Relaxed surfaces of MoO3 (Ama2)

Miller indices refer to the conventional cell with roughly a = 3.7 Å, b = 14.4 Å, c = 3.9 Å. A slab's termination, or an adsorbate's site, needn't be the most stable one. Unless it was free, the lattice is the bulk crystal's, which may come from another functional.

A (010) slab (4 Mo and 12 O atoms), relaxed in r2SCAN:
16
Lattice="3.6868 0 0 0 3.8785 0 0 0 28.1444" pbc="T T F"
O 2.765 3.784 7.291
Mo 2.765 3.632 8.949
O 2.765 1.89 9.181
O 0.922 3.872 9.498
O 2.765 3.872 11.372
O 0.922 1.892 11.687
Mo 0.922 3.632 11.92
O 0.922 3.785 13.579
O 2.765 1.846 14.565
Mo 2.765 1.692 16.225
O 2.765 3.831 16.457
O 0.922 1.932 16.773
O 2.765 1.933 18.646
O 0.922 3.83 18.963
Mo 0.922 1.692 19.196
O 0.922 1.845 20.853

A (010) slab (6 Mo and 18 O atoms), relaxed in r2SCAN with the first 10 atoms held:
24
Lattice="3.6868 0 0 0 3.8785 0 0 0 35.4236" pbc="T T F"
O 0.922 3.789 13.575
O 2.765 1.85 14.569
Mo 2.765 1.692 16.229
O 2.765 3.83 16.459
O 0.922 1.929 16.78
O 2.765 1.929 18.644
O 0.922 3.83 18.964
Mo 0.922 1.692 19.195
O 0.922 1.85 20.854
O 2.765 3.789 21.849
O 2.765 3.789 7.287
Mo 2.765 3.636 8.945
O 2.765 1.895 9.178
O 0.922 3.876 9.493
O 2.765 3.876 11.368
O 0.922 1.896 11.682
Mo 0.922 3.636 11.915
Mo 2.765 3.636 23.508
O 2.765 1.896 23.742
O 0.922 3.876 24.056
O 2.765 3.876 25.93
O 0.922 1.895 26.246
Mo 0.922 3.636 26.479
O 0.922 3.789 28.137
